Relaxed structures: amorphous SiO2/HfO2 with an oxide layer of 75% Cs and 25% Ac

Each slab has the added oxide between SiO2 below and HfO2 above. Learned potentials melted, quenched and relaxed it. DFT then relaxed only its middle, for up to 12 steps.

A slab (Ac2Cs6Hf24O102Si24), relaxed in r2SCAN:
158
Lattice="10.5 0 0 0 10.5 0 0 0 30" pbc="T T F"
O 10.174 3.996 5.048
O 0.719 6.55 5.115
O 10.313 9.225 5.208
O 7.575 3.194 5.349
O 9.475 1.37 5.439
O 2.319 4.42 5.426
O 6.128 1.006 5.525
O 4.923 3.544 5.7
Si 0.816 5 5.68
Si 9.132 2.937 5.756
Si 0.765 8.012 5.819
O 2.261 8.677 5.879
Si 6.217 2.586 6.026
O 4.152 6.164 5.968
Si 10.264 0.127 6.092
O 5.412 8.695 6.102
Si 3.755 4.588 6.199
O 3.888 0.28 6.279
O 1.303 0.606 6.308
Si 5.433 10.312 6.42
Si 2.505 10.096 6.681
Si 4.936 7.294 6.845
O 0.504 5.069 7.278
O 6.242 6.45 7.292
O 9.269 3.171 7.36
O 0.287 7.834 7.363
O 9.679 10.195 7.555
O 6.409 2.52 7.652
O 8.171 8.088 7.713
O 3.454 4.271 7.762
O 6.099 10.469 7.902
Si 9.75 4.507 8.145
O 4.032 7.667 8.149
Si 9.619 8.668 8.113
O 8.523 5.543 8.271
Si 7.463 6.754 8.284
O 2.544 9.824 8.273
Si 6.594 1.3 8.713
Si 3.296 8.702 9.149
Si 3.257 4.287 9.339
O 8.038 1.128 9.413
O 10.261 4.193 9.649
O 6.851 7.076 9.748
O 9.806 8.437 9.685
O 2.133 5.369 9.828
O 5.561 1.619 9.941
O 2.331 3.018 9.911
O 4.686 4.533 10.073
O 4.42 9.413 10.074
O 2.225 8.035 10.162
Si 1.18 4.121 10.418
Si 8.668 1.141 10.96
O 9.987 1.906 11.248
Si 9.44 8.674 11.23
Si 6.834 7.122 11.357
O 8.674 10.049 11.435
Si 5.824 1.675 11.535
Si 5.034 4.615 11.661
Si 1.908 8.104 11.745
Si 4.633 9.377 11.669
O 8.392 7.5 11.796
O 7.39 1.657 11.887
O 6.314 5.647 11.87
O 5.802 8.26 11.946
O 1.179 4.291 12.027
O 0.401 8.737 11.991
O 5.063 0.364 12.2
O 5.315 3.081 12.178
O 3.171 9.008 12.357
O 3.763 5.105 12.49
O 1.816 6.763 12.578
Si 2.198 5.217 12.976
Cs 1.159 1.212 13.33
Cs 8.861 3.857 13.864
O 2.01 4.889 14.483
Cs 9.028 8.148 14.903
Cs 4.778 1.648 15.61
Cs 2.418 8.157 15.748
O 1.328 2.132 15.881
O 6.872 5.232 16.068
O 9.892 5.737 16.102
O 0.145 9.899 16.383
Ac 1.412 4.343 16.825
O 8.761 2.953 16.978
O 3.021 0.048 17.298
Hf 1.133 0.789 17.299
Hf 8.57 4.846 17.261
O 4.116 3.619 17.362
Hf 5.381 5.144 17.408
O 4.06 6.583 17.384
Cs 8.78 8.607 18.528
O 1.704 2.545 18.623
O 7.089 4.989 18.729
O 9.986 4.735 18.77
O 5.35 8.505 18.894
O 5.834 0.925 18.976
Hf 4.091 10.114 18.955
O 2.2 5.228 19.134
O 0.047 0.631 19.187
O 2.546 8.576 19.215
Ac 8.562 2.217 19.381
O 4.746 5.089 19.373
Hf 3.485 3.42 19.453
Hf 3.626 6.821 19.459
O 3.456 1.375 19.958
O 10.392 7.009 20.288
Hf 0.607 5.002 20.464
Hf 1.278 1.641 20.565
Hf 6.305 5.047 20.738
O 10.307 3.064 20.75
O 4.983 3.238 20.846
Hf 1.209 8.381 20.777
Hf 6.164 8.493 20.81
Hf 5.481 1.271 20.933
O 4.911 6.886 20.985
O 4.636 9.922 21
O 2.242 3.486 21.126
O 7.427 6.821 21.137
O 7.279 10.321 21.122
O 7.491 3.422 21.165
O 2.304 6.801 21.195
O 1.774 10.294 21.253
O 1.009 1.566 22.838
O 6.259 1.568 22.843
O 1 5.052 22.841
O 6.25 5.052 22.843
O 1.007 8.556 22.84
O 6.259 8.556 22.841
O 3.534 1.561 23.035
O 8.783 1.558 23.033
O 3.526 5.06 23.042
O 8.777 5.054 23.037
O 3.529 8.557 23.037
O 8.783 8.553 23.029
Hf 2.413 3.309 23.328
Hf 7.66 3.305 23.329
Hf 2.413 6.808 23.328
Hf 7.665 6.804 23.325
Hf 2.419 10.311 23.325
Hf 7.67 10.305 23.323
Hf 5.002 1.56 24.425
Hf 10.251 1.557 24.421
Hf 4.997 5.058 24.428
Hf 10.245 5.053 24.425
Hf 5 8.557 24.423
Hf 10.249 8.553 24.421
O 1.037 3.307 24.799
O 6.287 3.309 24.804
O 1.038 6.806 24.796
O 6.289 6.806 24.794
O 1.041 10.309 24.789
O 6.293 10.31 24.79
O 9.102 10.303 24.848
O 3.846 3.309 24.857
O 9.095 3.304 24.855
O 3.848 6.812 24.858
O 9.098 6.806 24.853
O 3.853 10.309 24.851

A slab (Ac2Cs6Hf24O102Si24), relaxed in r2SCAN:
158
Lattice="10.5 0 0 0 10.5 0 0 0 31" pbc="T T F"
O 3.506 0.895 5.497
O 6.03 0.002 5.625
O 0.724 1.404 5.648
O 8.492 1.073 5.726
O 3.828 8.836 5.937
Si 4.524 10.298 6.161
Si 2.151 1.126 6.38
Si 9.848 1.529 6.505
O 1.508 7.546 6.498
Si 7.138 0.727 6.571
O 4.62 3.964 6.61
O 7.426 4.479 6.554
O 1.972 4.996 6.707
O 9.909 5.659 6.788
O 9.697 3.078 6.912
Si 2.565 8.672 6.981
O 6.497 2.115 7.141
O 1.912 10.171 7.102
Si 6.124 3.7 7.213
Si 0.924 6.165 7.172
O 2.488 2.455 7.276
Si 3.104 3.962 7.277
Si 8.919 4.444 7.26
O 4.598 0.019 7.799
O 9.974 0.565 7.818
O 7.571 10.186 7.754
O 3.237 8.404 8.455
Si 8.942 10.105 8.636
O 3.309 4.565 8.742
O 0.801 6.593 8.741
O 6.092 4.233 8.756
O 8.658 4.427 8.878
O 9.435 8.549 8.871
Si 4.135 9.627 9.084
Si 10.387 7.53 9.677
Si 7.309 4.388 9.832
O 3.163 0.085 9.988
O 5.347 9.135 10.031
O 9.328 0.113 10.172
Si 2.743 4.61 10.26
O 1.154 4.11 10.503
O 7.052 5.747 10.698
O 9.948 6.319 10.669
O 0.605 8.583 10.66
O 7.352 3.173 10.928
O 2.337 6.081 10.946
O 3.828 3.757 11.09
Si 0.786 5.542 11.258
Si 10.346 9.896 11.274
Si 2.84 0.171 11.575
Si 5.479 9.165 11.666
O 1.219 0.08 11.851
O 6.642 10.167 12.146
Si 6.726 6.267 12.202
O 5.981 7.703 12.156
O 3.964 9.594 12.221
O 3.118 1.562 12.294
Si 8.022 2.923 12.405
O 9.305 3.928 12.439
O 9.331 9.524 12.485
O 8.466 1.414 12.637
Si 3.475 3.114 12.554
O 0.394 5.795 12.842
O 5.687 5.348 13.015
O 8.143 6.286 13.068
Si 8.01 10.394 13.065
O 2.368 4.048 13.195
Si 9.386 5.26 13.364
O 4.744 2.958 13.533
O 7.219 3.413 13.732
Si 5.766 4.09 14.095
O 7.85 10.069 14.587
Hf 1.412 4.835 14.8
O 9.772 5.059 14.905
Cs 4.722 7.437 15.223
Cs 10.09 8.266 15.226
O 5.478 4.53 15.566
O 2.198 6.234 15.776
Cs 3.483 0.911 15.889
O 1.873 3.366 15.875
Cs 10.095 2.03 16.916
Cs 6.766 10.214 17.382
Cs 7.615 5.13 17.516
Ac 3.5 4.007 17.694
O 5.542 7.392 17.883
O 2.156 2.031 18.147
O 5.293 2.365 18.129
O 2.124 4.65 19.536
Ac 1.885 7.269 19.743
O 10.447 0.983 19.85
O 10.175 6.164 19.755
Hf 5.468 7.63 19.774
O 3.832 8.951 19.769
O 7.28 0.993 19.88
O 10.326 3.454 19.894
O 7.249 8.815 19.895
Hf 1.627 2.367 19.987
O 7.319 3.542 19.956
O 10.376 8.771 19.953
Hf 5.626 2.333 20.059
O 3.696 2.926 20.232
O 7.038 6.299 20.237
O 4.246 6.122 20.357
Hf 8.877 2.117 20.493
Hf 8.811 7.453 20.502
O 2.067 0.701 21.158
O 5.244 0.736 21.326
Hf 3.372 4.633 21.396
Hf 0.122 4.889 21.402
Hf 0.195 10.095 21.409
Hf 7.261 4.805 21.55
Hf 3.628 9.948 21.503
Hf 7.088 10.099 21.477
O 1.779 5.995 21.724
O 5.434 3.8 21.847
O 8.884 0.713 21.887
O 1.687 3.415 21.931
O 8.925 6.022 21.94
O 5.43 8.714 21.929
O 1.869 8.796 21.913
O 8.848 3.49 22.008
O 8.814 8.754 22.016
O 0.105 4.66 23.611
O 3.59 4.661 23.611
O 7.095 4.66 23.607
O 0.103 9.912 23.615
O 3.599 9.91 23.619
O 7.102 9.911 23.621
O 0.104 2.134 23.814
O 3.601 2.134 23.812
O 7.106 2.135 23.809
O 0.098 7.386 23.807
O 3.597 7.385 23.812
O 7.099 7.384 23.804
Hf 8.855 3.249 24.096
Hf 1.852 3.251 24.1
Hf 5.352 3.25 24.093
Hf 1.848 8.502 24.1
Hf 5.349 8.502 24.103
Hf 8.85 8.502 24.099
Hf 0.104 0.663 25.203
Hf 3.603 0.665 25.203
Hf 7.104 0.667 25.203
Hf 0.098 5.916 25.196
Hf 3.595 5.912 25.197
Hf 7.097 5.915 25.192
O 1.855 1.814 25.63
O 5.356 1.814 25.622
O 8.853 1.815 25.63
O 1.848 4.622 25.573
O 5.345 4.621 25.562
O 8.848 4.624 25.563
O 1.844 7.064 25.626
O 5.35 7.062 25.625
O 8.845 7.064 25.623
O 1.85 9.871 25.575
O 5.352 9.872 25.576
O 8.857 9.871 25.573

A slab (Ac2Cs6Hf24O102Si24), relaxed in r2SCAN:
158
Lattice="10.5 0 0 0 10.5 0 0 0 30" pbc="T T F"
O 4.682 3.587 5.087
O 3.889 1.062 5.172
O 7.399 4.626 5.199
O 5.248 6.187 5.165
O 4.439 8.883 5.262
O 2.062 2.992 5.524
O 0.279 1.008 5.604
Si 5.783 4.693 5.583
Si 3.622 2.554 5.811
O 9.86 3.636 5.776
O 9.553 6.292 5.934
O 8.658 9.953 5.86
Si 5.192 7.603 5.96
Si 4.602 10.347 5.969
O 6.201 0.14 6.136
Si 0.587 2.57 6.096
Si 8.778 4.847 6.1
O 6.732 8.081 6.237
O 0.325 8.695 6.371
Si 10.162 10.208 6.401
Si 7.301 9.563 6.639
Si 10.303 7.266 7.025
O 5.727 4.439 7.175
O 4.367 7.405 7.33
O 3.867 2.398 7.43
O 4.069 10.345 7.514
O 8.222 4.952 7.646
O 1.017 6.368 7.641
O 0.714 2.523 7.712
O 10.142 0.188 7.956
O 7.586 9.566 8.242
Si 6.739 4.906 8.333
O 9.318 7.638 8.269
Si 4.22 1.172 8.456
Si 10.347 1.604 8.723
Si 4.479 6.776 8.803
O 8.878 2.264 8.909
O 5.949 6.136 8.978
O 3.149 5.824 9.069
O 5.682 1.242 9.175
Si 1.637 6.515 9.167
Si 8.456 8.608 9.233
O 6.852 3.871 9.549
O 3.152 1.135 9.654
O 1.913 8.02 9.736
O 4.463 7.892 9.968
Si 8.137 3.062 10.099
O 0.47 1.309 10.177
O 0.569 5.907 10.235
O 7.572 7.776 10.346
O 9.071 9.571 10.422
Si 6.18 1.02 10.721
O 9.178 4.111 10.718
O 1.32 3.619 10.95
Si 3.133 8.136 10.893
O 7.409 2.011 11.108
O 6.533 10.031 11.126
Si 3.407 0.746 11.209
Si 0.118 4.705 11.202
Si 7.804 9.027 11.45
O 3.254 9.68 11.437
Si 0.958 2.127 11.479
O 4.854 1.37 11.644
Cs 4.445 4.768 11.9
O 2.299 1.482 12.105
O 2.939 7.167 12.105
O 10.339 2.213 12.615
O 10.489 4.846 12.806
Cs 0.418 9.083 12.905
O 8.088 8.889 12.964
Si 10.121 3.461 13.72
O 8.651 3.415 14.274
Cs 6.718 0.964 14.486
Cs 3.563 8.781 14.795
O 0.75 3.304 14.88
O 1.364 0.151 15.171
Hf 1.324 1.78 16.128
Cs 4.645 4.157 16.343
Cs 9.136 9.573 16.413
O 7.045 5.502 16.621
O 6.017 9.179 16.68
Ac 8.629 3.88 16.771
O 3.665 0.071 17.249
O 7.013 2.14 17.152
O 10.256 1.738 17.264
O 2.609 2.527 17.444
Si 4.922 9.691 17.703
Ac 6.835 6.963 18.394
O 4.529 8.381 18.662
O 8.957 5.544 18.933
O 8.951 8.231 18.902
O 5.418 0.183 18.957
Hf 3.439 1.531 18.962
O 5.067 2.787 18.974
O 4.74 5.629 19.003
O 8.52 0.354 19.113
Hf 6.893 1.779 19.122
O 8.615 2.936 19.091
O 1.588 5.665 19.13
O 1.57 8.193 19.075
O 1.517 0.605 19.173
Hf 10.177 1.539 19.337
Hf 3.225 6.944 19.542
Hf 10.394 6.991 19.562
O 3.099 3.116 20.364
O 0.066 3.125 20.518
Hf 5.064 4.256 20.496
O 6.776 8.398 20.527
Hf 8.512 4.38 20.578
Hf 8.527 9.457 20.596
Hf 1.601 9.605 20.605
O 6.799 3.146 20.702
Hf 1.601 4.344 20.682
Hf 5.146 9.514 20.711
O 3.433 0.388 20.897
O 6.841 5.59 20.934
O 3.36 8.338 20.973
O 10.361 8.379 21.007
O 6.793 0.391 21.099
O 10.292 0.374 21.057
O 3.33 5.631 21.13
O 10.298 5.656 21.131
O 1.58 4.495 22.731
O 5.078 4.495 22.73
O 8.574 4.497 22.733
O 1.589 9.745 22.727
O 5.09 9.745 22.732
O 8.585 9.747 22.728
O 1.582 1.774 22.921
O 5.083 1.773 22.928
O 8.582 1.777 22.924
O 1.583 7.024 22.925
O 5.085 7.024 22.927
O 8.584 7.024 22.926
Hf 3.332 0.66 23.211
Hf 6.833 0.66 23.214
Hf 10.332 0.662 23.206
Hf 3.333 5.911 23.212
Hf 6.832 5.909 23.215
Hf 10.332 5.911 23.213
Hf 1.58 3.246 24.314
Hf 5.079 3.248 24.316
Hf 8.579 3.247 24.318
Hf 1.586 8.498 24.313
Hf 5.087 8.498 24.317
Hf 8.586 8.498 24.314
O 3.327 2.103 24.736
O 6.831 2.1 24.742
O 10.332 2.099 24.738
O 3.328 4.545 24.688
O 6.823 4.542 24.691
O 10.325 4.542 24.687
O 3.335 7.354 24.736
O 6.837 7.35 24.742
O 10.336 7.351 24.741
O 3.337 9.796 24.688
O 6.838 9.794 24.69
O 10.335 9.793 24.68

A slab (Ac2Cs6Hf24O102Si24), relaxed in r2SCAN:
158
Lattice="10.5 0 0 0 10.5 0 0 0 30" pbc="T T F"
O 6.951 3.549 5.024
O 6.337 0.711 5.094
O 8.089 6.135 5.35
O 4.456 2.57 5.395
O 9.718 8.455 5.407
Si 6.037 2.273 5.536
O 7.079 8.586 5.576
O 1.895 8.942 5.558
O 0.237 0.528 5.701
Si 8.378 7.651 5.942
O 2.039 2.406 6.031
Si 7.242 4.876 5.997
Si 0.393 9.435 6
Si 6.135 9.835 6.015
O 3.613 6.975 6.086
O 4.548 9.423 6.066
O 5.799 5.492 6.39
Si 3.227 8.515 6.413
O 9.952 2.892 6.522
Si 0.662 1.818 6.607
Si 3.451 2.865 6.65
O 3.433 4.455 6.933
Si 4.321 5.8 6.956
O 6.229 2.314 7.133
O 8.01 4.345 7.341
O 8.595 7.397 7.529
O 6.647 10.227 7.513
O 0.296 9.447 7.613
Si 8.977 3.139 7.805
O 2.76 8.645 7.987
Si 6.831 1.205 8.134
O 3.767 2.085 8.068
O 0.946 1.65 8.218
O 8.358 1.677 8.236
O 4.397 6.359 8.453
Si 1.286 8.733 8.675
O 0.512 7.299 8.851
Si 9.375 7.229 8.961
O 9.829 3.532 9.109
O 6.004 1.591 9.472
Si 4.583 2.424 9.451
Si 0.515 2.505 9.495
O 4.929 4.04 9.698
O 8.904 8.536 9.823
Si 4.476 5.637 9.949
O 9.123 5.936 9.899
O 1.763 3.387 9.957
O 1.27 9.562 10.066
O 10.427 1.417 10.535
O 3.735 1.704 10.603
O 5.382 6.73 10.818
O 3.129 5.428 10.852
Si 0.541 0.041 11.144
O 5.534 9.649 11.072
Si 2.037 4.282 11.295
Si 8.961 8.429 11.447
Si 9.618 5.644 11.496
O 0.653 5 11.65
Si 5.835 8.117 11.598
O 7.451 8.067 11.922
O 9.791 9.793 11.898
Cs 7.878 2.155 11.986
O 9.891 7.222 11.986
O 1.709 0.596 12.111
Si 3.029 1.564 12.053
O 8.563 4.848 12.311
O 2.604 3.142 12.368
Si 5.341 10.143 12.725
O 4.076 0.695 12.93
O 5.062 8.459 13.031
O 6.599 0.166 13.467
Cs 1.846 8.083 13.829
Cs 6.111 5.392 14.112
O 3.605 6.172 14.845
Cs 8.194 8.783 15.371
O 1.156 5.635 15.907
Cs 9.442 3.655 15.986
Si 2.797 5.634 16.102
O 0.505 1.277 16.276
O 0.712 8.696 16.529
O 3.489 4.234 16.676
Cs 4.578 8.962 16.898
O 6.435 6.228 17.112
O 9.179 6.788 17.341
O 2.866 6.683 17.39
Hf 0.651 6.912 17.478
Hf 0.264 10.42 17.504
O 6.316 3.169 17.563
Hf 5.263 4.789 17.691
O 8.812 10.244 17.83
O 8.675 4.46 18.82
Hf 7.849 6.424 18.761
Ac 2.434 2.979 18.877
O 1.204 5.208 18.912
O 1.127 0.859 19.086
O 1.233 8.009 19.174
O 6.447 1.055 19.349
O 3.906 4.907 19.291
O 4.271 7.837 19.295
O 6.931 8.296 19.283
Hf 7.374 2.972 19.377
O 6.371 4.923 19.432
Hf 7.817 10.062 19.58
Hf 2.789 6.602 19.697
O 9.048 1.967 20.072
O 9.275 6.949 20.185
O 4.205 2.718 20.577
O 9.466 9.815 20.634
Ac 10.133 4.679 20.754
Hf 0.221 1.011 20.9
Hf 0.228 8.209 20.938
Hf 5.379 8.154 20.905
O 4.245 9.93 20.904
Hf 5.231 1.04 21.034
Hf 5.164 4.79 21.05
O 1.243 2.779 21.192
O 6.707 3.076 21.333
O 4.029 6.442 21.356
O 6.582 6.404 21.449
O 1.376 6.526 21.384
O 6.757 9.925 21.432
O 1.341 9.889 21.485
O 0.229 1.171 23.075
O 5.477 1.171 23.081
O 0.229 4.671 23.076
O 5.478 4.67 23.082
O 0.229 8.17 23.077
O 5.479 8.17 23.081
O 2.756 1.166 23.276
O 8.004 1.166 23.277
O 2.756 4.666 23.275
O 8.005 4.667 23.276
O 2.757 8.166 23.273
O 8.007 8.165 23.277
Hf 1.644 2.916 23.559
Hf 6.892 2.916 23.565
Hf 1.643 6.416 23.559
Hf 6.893 6.416 23.565
Hf 1.644 9.916 23.56
Hf 6.893 9.915 23.566
Hf 4.229 1.164 24.666
Hf 9.481 1.165 24.66
Hf 4.228 4.665 24.665
Hf 9.48 4.665 24.661
Hf 4.229 8.164 24.664
Hf 9.481 8.164 24.663
O 0.276 2.917 25.032
O 5.525 2.917 25.039
O 0.277 6.418 25.034
O 5.524 6.419 25.039
O 0.276 9.919 25.033
O 5.524 9.918 25.038
O 3.083 2.917 25.087
O 8.336 2.916 25.087
O 3.083 6.415 25.087
O 8.335 6.415 25.09
O 3.084 9.915 25.088
O 8.336 9.915 25.089

A slab (Ac2Cs6Hf24O102Si24), relaxed in r2SCAN:
158
Lattice="10.5 0 0 0 10.5 0 0 0 30" pbc="T T F"
O 7.549 8.555 5.027
O 9.002 6.321 5.208
O 10.416 8.448 5.164
O 5.518 10.246 5.371
O 6.22 2.295 5.559
Si 8.935 7.883 5.568
O 3.552 1.296 5.668
O 8.865 1.651 5.752
O 2.024 6.709 5.821
O 2.268 9.375 5.78
O 0.997 1.225 5.897
Si 5.123 1.172 6.049
O 8.237 4.099 6.018
O 0.493 4.634 5.967
Si 1.264 8.144 6.067
Si 6.49 9.203 6.106
Si 9.44 5.14 6.237
Si 2.34 0.419 6.303
Si 7.66 2.62 6.27
Si 10.136 1.412 6.722
Si 1.809 5.321 6.687
O 3.163 4.462 6.989
O 5.609 8.139 6.961
O 8.773 8.165 7.176
O 7.305 10.165 7.154
O 9.89 0.076 7.6
O 0.75 8.021 7.617
O 5.156 1.197 7.686
O 9.471 5.821 7.714
O 10.246 2.674 7.75
O 2.434 0.303 7.912
O 7.465 2.416 7.875
Si 8.641 9.618 7.878
O 1.423 5.681 8.24
O 5.323 3.706 8.387
Si 4.047 4.688 8.381
O 4.529 6.225 8.393
Si 0.167 6.698 8.413
Si 5.025 7.752 8.437
Si 6.013 2.256 8.584
O 3.753 8.69 8.854
Si 2.883 10.008 9.274
Si 10.451 2.759 9.366
O 8.383 9.395 9.448
O 6.243 7.772 9.499
O 1.529 2.556 9.755
O 3.312 4.507 9.782
O 10.399 7.075 9.909
O 10.077 4.225 10.033
O 1.559 9.673 10.138
O 3.895 0.373 10.177
O 9.53 1.731 10.216
O 5.949 1.931 10.162
Si 7.312 8.612 10.405
Si 2.532 3.44 10.687
Si 4.7 1.357 11.149
Cs 6.857 4.737 11.123
O 8.183 7.459 11.193
O 3.657 2.6 11.443
Si 9.785 7.3 11.374
O 6.551 9.568 11.38
Si 0.029 4.422 11.608
O 1.645 4.323 11.734
Si 1.208 9.706 11.764
Si 9.669 1.577 11.864
O 0.013 8.553 12.028
O 0.46 0.65 12.106
O 9.981 5.848 12.151
O 9.913 3.148 12.407
O 5.234 0.961 12.579
O 8.349 1.097 12.584
O 2.447 9.492 12.665
Cs 4.235 7.41 13.04
Hf 6.878 10.437 13.236
O 7.306 8.632 13.857
Cs 2.622 0.686 14.919
O 2.425 7.231 15.141
O 6.286 0.142 15.183
Cs 0.767 4.352 15.643
O 9.65 10.418 15.617
O 4.546 2.588 15.781
Hf 6.978 8.683 15.844
Cs 6.98 4.897 15.952
O 5.317 7.734 16.009
Ac 0.452 8.375 16.083
O 8.496 7.394 16.379
O 4.162 5.159 16.607
Hf 5.875 1.38 16.811
Hf 3.437 7.191 16.812
O 7.704 1.973 16.925
Si 4.051 3.612 16.994
O 2.707 9.05 17.246
Hf 9.309 0.772 17.348
O 2.579 3.193 17.497
O 1.574 6.372 17.493
O 7.541 9.424 17.703
O 0.154 2.16 17.834
O 5.296 3.103 18.01
O 10.419 9.618 18.079
O 5.346 0.129 18.232
Hf 8.281 7.457 18.465
O 6.653 6.387 18.588
O 9.91 6.489 18.868
O 3.469 7.228 19.088
Hf 1.545 2.701 19.233
O 8.633 0.661 19.407
Hf 1.361 6.393 19.426
Cs 8.611 3.739 19.638
Ac 3.313 9.731 19.602
Hf 6.862 10.092 19.634
O 3.269 1.804 19.715
O 3.758 4.713 19.728
Hf 5.113 6.315 19.933
Hf 4.82 3.05 20.041
Hf 10.112 9.871 20.027
O 1.051 4.487 20.133
O 8.439 8.673 20.069
O 0.863 1.021 20.343
O 5.773 8.396 20.325
O 1.081 8.298 20.366
O 6.104 1.302 20.468
O 6.133 4.621 20.542
O 4.783 2.959 22.103
O 10.036 2.962 22.093
O 4.785 6.456 22.102
O 10.036 6.455 22.093
O 4.788 9.956 22.101
O 10.039 9.954 22.093
O 2.063 2.95 22.295
O 7.31 2.955 22.298
O 2.063 6.45 22.297
O 7.312 6.453 22.298
O 2.066 9.951 22.292
O 7.313 9.953 22.294
Hf 0.953 1.2 22.577
Hf 6.2 1.203 22.587
Hf 0.95 4.701 22.58
Hf 6.198 4.704 22.588
Hf 0.953 8.2 22.578
Hf 6.201 8.204 22.586
Hf 3.534 2.949 23.687
Hf 8.788 2.954 23.68
Hf 3.535 6.449 23.687
Hf 8.789 6.452 23.681
Hf 3.536 9.95 23.684
Hf 8.79 9.952 23.678
O 10.083 1.206 24.047
O 10.083 8.202 24.049
O 2.389 1.198 24.108
O 4.831 1.203 24.058
O 7.644 1.203 24.108
O 2.388 4.698 24.11
O 4.829 4.704 24.061
O 7.641 4.703 24.111
O 10.082 4.706 24.054
O 2.389 8.202 24.108
O 4.831 8.202 24.058
O 7.643 8.205 24.109

A slab (Ac2Cs6Hf24O102Si24), relaxed in r2SCAN:
158
Lattice="10.5 0 0 0 10.5 0 0 0 30" pbc="T T F"
O 5.884 4.93 5.066
O 6.747 2.186 5.152
O 7.482 9.965 5.218
O 4.007 6.961 5.35
O 6.456 7.503 5.364
O 4.28 2.982 5.514
O 2.395 1.121 5.634
O 2.08 8.963 5.558
Si 5.82 3.424 5.721
O 1.711 3.65 5.718
O 1.597 6.34 5.687
Si 5.43 6.338 5.793
Si 7.099 0.85 6.018
Si 2.645 7.499 6.04
Si 7.484 8.54 6.03
O 9.919 5.189 6.137
O 8.898 7.745 6.076
Si 2.865 2.581 6.155
Si 1.023 4.974 6.329
Si 1.762 10.338 6.388
O 0.201 0.15 6.718
O 5.765 0.5 6.918
O 8.332 1.097 7.038
Si 9.241 6.435 6.966
O 6.34 3.605 7.262
O 5.428 6.012 7.408
O 2.886 7.628 7.644
O 7.07 8.876 7.578
O 7.943 5.783 7.658
Si 9.657 0.679 7.848
O 3.097 2.569 7.754
O 2.472 10.2 7.832
O 1.308 4.886 7.931
Si 6.574 5.019 8.045
O 10.321 6.966 8.088
Si 6.027 9.979 8.168
O 10.076 2.051 8.643
Si 3.154 8.936 8.566
O 4.735 9.194 8.696
Si 0.459 3.672 8.952
O 10.159 10.115 9.104
Si 2.847 2.219 9.342
O 6.837 10.339 9.505
O 6.278 5.138 9.607
O 1.912 1.011 9.834
O 1.818 3.397 9.845
O 9.813 4.394 9.841
O 2.119 8.915 9.85
O 4.264 1.923 10.095
Si 1.061 10.216 10.069
Ac 9.868 7.67 10.306
O 6.149 7.734 10.705
Si 6.555 6.141 10.869
Si 6.711 9.384 10.873
O 8.193 6.011 11.096
Si 9.061 4.528 11.341
O 7.803 3.517 11.55
O 8.122 9.137 11.515
Si 4.799 1.328 11.558
O 0.506 10.017 11.556
O 5.63 10.397 11.61
O 5.863 5.312 12.085
O 0.77 7.543 12.204
O 5.545 2.568 12.258
O 3.478 0.935 12.399
O 10.09 4.636 12.491
Cs 2.429 5.028 12.537
Si 6.55 3.835 12.607
Si 0.745 8.991 12.905
O 2.268 9.352 13.472
Si 3.31 0.037 13.742
O 10.159 9.23 14.016
O 6.942 3.969 14.108
Cs 8.595 1.313 14.176
Cs 7.484 8.149 14.348
O 4.631 10.068 14.547
O 2.788 1.099 14.886
O 2.152 3.737 15.098
Cs 9.789 4.682 15.498
Si 2.036 2.334 15.775
O 0.573 1.712 16.017
Cs 4.766 4.761 16.199
Hf 4.337 0.575 16.36
O 5.969 1.557 16.537
Cs 0.907 8.449 16.505
O 3.036 2.049 17.094
O 8.633 2.518 17.215
O 3.8 9.616 17.52
O 9.246 10.111 17.634
Hf 10.18 1.453 17.814
Hf 6.897 2.317 18.207
O 2.623 4.664 18.291
O 0.743 2.952 18.703
O 5.141 3.169 18.734
O 1.339 0.281 18.887
O 7.285 8.036 19.002
O 6.704 0.525 19.084
Hf 2.783 2.772 19.236
O 2.114 7.686 19.248
Hf 8.29 9.697 19.311
O 7.516 3.907 19.371
Hf 3.008 9.59 19.37
O 4.98 6.206 19.648
Hf 3.043 5.821 19.72
O 9.908 6.387 19.746
O 9.34 1.274 19.824
O 3.825 0.98 19.863
Ac 9.779 4.132 20.387
O 4.64 9.037 20.401
Hf 5.807 4.174 20.512
Hf 6.168 7.587 20.544
O 9.81 9.23 20.532
O 3.692 4.048 20.575
Hf 0.48 0.547 20.742
Hf 0.55 7.593 20.669
Hf 5.565 0.484 20.774
O 1.571 2.235 21.084
O 6.44 2.305 21.199
O 6.951 5.814 21.244
O 1.657 5.897 21.213
O 1.797 9.447 21.183
O 7.019 9.477 21.205
O 0.402 0.603 22.838
O 5.653 0.601 22.84
O 0.398 4.091 22.849
O 5.649 4.09 22.843
O 0.4 7.589 22.838
O 5.651 7.591 22.836
O 2.926 0.594 23.029
O 8.176 0.597 23.037
O 2.923 4.09 23.043
O 8.174 4.094 23.046
O 2.922 7.587 23.027
O 8.173 7.595 23.034
Hf 1.806 2.341 23.328
Hf 7.058 2.344 23.33
Hf 1.806 5.838 23.328
Hf 7.058 5.843 23.325
Hf 1.81 9.341 23.316
Hf 7.061 9.345 23.324
Hf 4.392 0.59 24.42
Hf 9.646 0.594 24.423
Hf 4.394 4.088 24.425
Hf 9.642 4.093 24.432
Hf 4.391 7.588 24.415
Hf 9.642 7.594 24.421
O 0.434 2.34 24.802
O 5.682 2.342 24.8
O 0.433 5.845 24.799
O 5.682 5.842 24.792
O 0.434 9.345 24.783
O 3.243 9.338 24.841
O 5.682 9.341 24.787
O 3.243 2.336 24.854
O 8.494 2.343 24.859
O 3.244 5.843 24.851
O 8.492 5.848 24.853
O 8.495 9.344 24.852
